Relaxed structures: I41/a SrMoO4(001) on Pnma MoO3(100)

1 cell of SrMoO4(001) on 2 of MoO3(100), with [010] along [011]; the film is strained by +2.3% and −3.3% in the plane and +0.4% along its normal. The learned potential PET-MAD placed the film on the substrate, for up to three pairs of terminations. DFT then relaxed up to 6 Å on each side of the interface, with the rest of the substrate held and the rest of the film rigid, and the same atoms of each slab alone.

The interface (19 Mo, 64 O and 7 Sr atoms), relaxed in r2SCAN+rVV10:
90
Lattice="3.6869 3.9015 0 -3.6869 3.9015 0 0 0 56" pbc="T T F"
O -2.768 4.014 7.526
O 0.919 4.014 7.526
Mo -2.767 4.184 9.183
Mo 0.919 4.184 9.183
O 0.918 2.015 9.399
O 0.918 5.917 9.399
O -0.925 3.886 9.724
O 2.762 3.886 9.724
O -2.769 3.903 11.561
O 0.917 3.903 11.561
O -0.927 1.88 11.86
O -0.927 5.781 11.86
Mo -0.923 3.609 12.088
Mo 2.764 3.609 12.088
O -0.922 3.767 13.753
O 2.765 3.767 13.753
O 0.922 1.817 14.348
O 0.922 5.718 14.348
Mo 0.922 1.651 16.014
Mo 0.922 5.553 16.014
O -2.765 3.819 16.236
O 0.922 3.819 16.236
O -0.922 1.95 16.544
O -0.922 5.852 16.544
O 0.922 1.951 18.365
O 0.922 5.852 18.365
O -0.922 3.984 18.673
O 2.765 3.984 18.673
Mo -0.922 2.25 18.895
Mo -0.922 6.152 18.895
O -0.922 2.085 20.561
O -0.922 5.986 20.561
O -2.765 4.035 21.156
O 0.922 4.035 21.156
Mo -2.761 4.198 22.818
Mo 0.917 4.2 22.821
O 0.974 2.026 23.039
O 0.87 5.929 23.043
O 2.769 3.964 23.343
O -0.927 3.836 23.365
O 0.924 3.891 25.14
O -2.769 3.902 25.22
O -0.91 5.779 25.308
O -0.923 1.872 25.679
Mo -0.919 3.617 25.711
Mo 2.749 3.566 25.713
O -0.821 4.019 27.335
O 2.64 3.484 27.379
O 0.478 1.571 28.534
O 1.345 5.908 28.534
Mo -0.933 1.778 29.558
Sr -0.931 5.671 29.554
O -0.645 3.282 30.493
O 2.464 4.166 30.479
O -2.437 5.2 31.52
O 0.573 6.142 31.519
Mo -2.771 3.719 32.453
Sr 0.916 3.719 32.474
O -1.369 3.364 33.47
O 3.201 4.073 33.469
O 1.351 2.113 34.467
O 0.483 5.324 34.466
Sr -0.927 1.766 35.468
Mo -0.927 5.667 35.481
O -1.26 4.204 36.442
O -0.588 7.129 36.439
O 0.584 2.254 37.468
O 1.255 5.178 37.47
Sr -2.77 3.717 38.442
Mo 0.917 3.716 38.428
O 2.326 3.372 39.445
O -0.493 4.062 39.443
O 0.483 1.422 40.435
O 1.351 6.014 40.436
Sr -0.927 5.667 41.437
Mo -0.927 1.765 41.451
O -0.588 3.227 42.408
O 2.427 4.204 42.411
O 0.566 6.165 43.449
O -2.414 5.17 43.453
Mo -2.77 3.716 44.409
Sr 0.915 3.718 44.417
O -1.353 3.366 45.411
O 3.185 4.065 45.411
O 1.279 2.112 46.404
O 0.553 5.324 46.405
Sr -0.928 1.767 47.391
Mo -0.928 5.667 47.352
O -1.202 4.236 48.33
O -0.653 7.096 48.329

The strained slab of I41/a SrMoO4(001) alone (7 Mo, 28 O and 7 Sr atoms), relaxed in r2SCAN+rVV10:
42
Lattice="3.6869 3.9015 0 -3.6869 3.9015 0 0 0 33.6" pbc="T T F"
O 0.471 1.488 6.923
O 1.357 5.879 6.925
Mo -0.929 1.732 7.941
Sr -0.929 5.633 7.918
O -0.627 3.263 8.843
O 2.458 4.101 8.842
O -2.44 5.164 9.875
O 0.586 6.101 9.874
Mo -2.77 3.681 10.808
Sr 0.916 3.681 10.833
O -1.37 3.328 11.826
O 3.203 4.034 11.824
O 1.35 2.075 12.829
O 0.482 5.285 12.828
Sr -0.927 1.728 13.83
Mo -0.927 5.628 13.844
O -1.26 4.166 14.804
O -0.588 7.091 14.802
O 0.584 2.216 15.83
O 1.255 5.14 15.833
Sr -2.77 3.679 16.805
Mo 0.917 3.678 16.791
O 2.326 3.334 17.807
O -0.493 4.024 17.805
O 0.483 1.384 18.798
O 1.35 5.976 18.799
Mo -0.927 1.727 19.813
Sr -0.927 5.629 19.8
O -0.588 3.189 20.771
O 2.426 4.166 20.774
O -2.414 5.132 21.815
O 0.566 6.127 21.811
Mo -2.77 3.678 22.771
Sr 0.915 3.68 22.78
O -1.353 3.328 23.774
O 3.185 4.027 23.773
O 1.279 2.074 24.766
O 0.553 5.286 24.768
Mo -0.929 5.629 25.714
Sr -0.929 1.729 25.753
O -1.202 4.199 26.692
O -0.654 7.059 26.692
